Tetragonal MnZn3Se4 from first principles

This crystal was modelled from MnHg3Se4 (P-43m; itself a constructed crystal) by replacing Hg by Zn.

How was it computed?
Structure relaxed by r2SCAN in our DFT code. Also run on that structure: the hybrid HSE06 (VASP). Relaxed separately: PBEsol (our DFT code).

Computing times, on virtual CPUs of a shared AMD EPYC server
Method | k-points | One run
r2SCAN (our DFT code) | 5×5×2 | 78 s on 2 CPUs
PBEsol (our DFT code) | 5×5×2 | 1.7 min on 1 CPU
r2SCAN+rVV10 (our DFT code) | 5×5×2 | 60 s on 2 CPUs
HSE06 (VASP) | 3×3×1 | not given
HISS (our DFT code) | 4×4×2 | 2 min on 6 CPUs
PBEsol+DMFT (w2dynamics) | 6×6×6 | not given
One run is the wall time to compute the 16-atom cell from scratch, at fixed geometry with those k-points, plus any analysis of its bands, orbitals and charges, which differs between methods. Semilocal runs correct the energies, forces and stresses of HISS (our DFT code) for a coarse k-mesh, and a single run's time leaves them out. DMFT's k-points and times are for primitive cells, which can have fewer atoms, and one run covers its bands and all the iterations of its loop.

To within 0.02 Å, the relaxed crystal has the higher symmetry P-43m. In a test of crystals so near a higher symmetry, about one in twenty had stopped over 1 meV per atom short of its minimum. The formation energy's elemental references include antiferromagnetic fcc Mn. Bulk MnZn3Se4 was computed with one antiparallel order, which can lower its symmetry. At its relaxed geometry under PBEsol, the parallel order ends about 30 meV per magnetic atom higher, and no other order was tried.

Where are the atoms?
The crystal is tetragonal (P-42m). Its 16-atom cell in extended XYZ format, in Å:
16
Lattice="5.7181 0 0 0 5.7181 0 0 0 11.4301" pbc="T T T"
Mn 0 0 0
Mn 0 0 5.715
Se 1.454 1.454 1.453
Se 1.454 4.264 4.262
Se 4.264 4.264 1.453
Se 4.264 1.454 4.262
Se 1.454 1.454 7.169
Se 1.454 4.264 9.977
Se 4.264 4.264 7.169
Se 4.264 1.454 9.977
Zn 0 2.859 2.858
Zn 2.859 0 2.858
Zn 2.859 2.859 0
Zn 0 2.859 8.573
Zn 2.859 0 8.573
Zn 2.859 2.859 5.715

What does the calculation predict?
Property | Method and value
Band gap (eV) | r2SCAN gives 1.84, HSE06 gives 2.49, PBEsol gives 1.17
Formation energy (eV/atom) | r2SCAN gives −0.863, PBEsol gives −0.559
Volume per atom (Å³) | r2SCAN gives 23.36, PBEsol gives 22.72
Bulk modulus (GPa) | PBEsol gives 62

In r2SCAN the gap is direct; the conduction edge is mainly Zn s and Se s. Dynamical mean-field theory (PBEsol+DMFT in w2dynamics; U = 6 eV and J = 0.76 eV on Mn d; a static U of 3 eV on Se p) describes the paramagnet at 600 K. Such results depend on U and J, and a gap is typically 0.6 eV off. The paramagnet is an insulator, whose gap is set by a wide band with few states. It has a gap of about 1.9 eV and unscreened d moments of up to 4.8 μB.

What is known of its stability?
At 0 K, r2SCAN finds no imaginary vibration at the zone centre.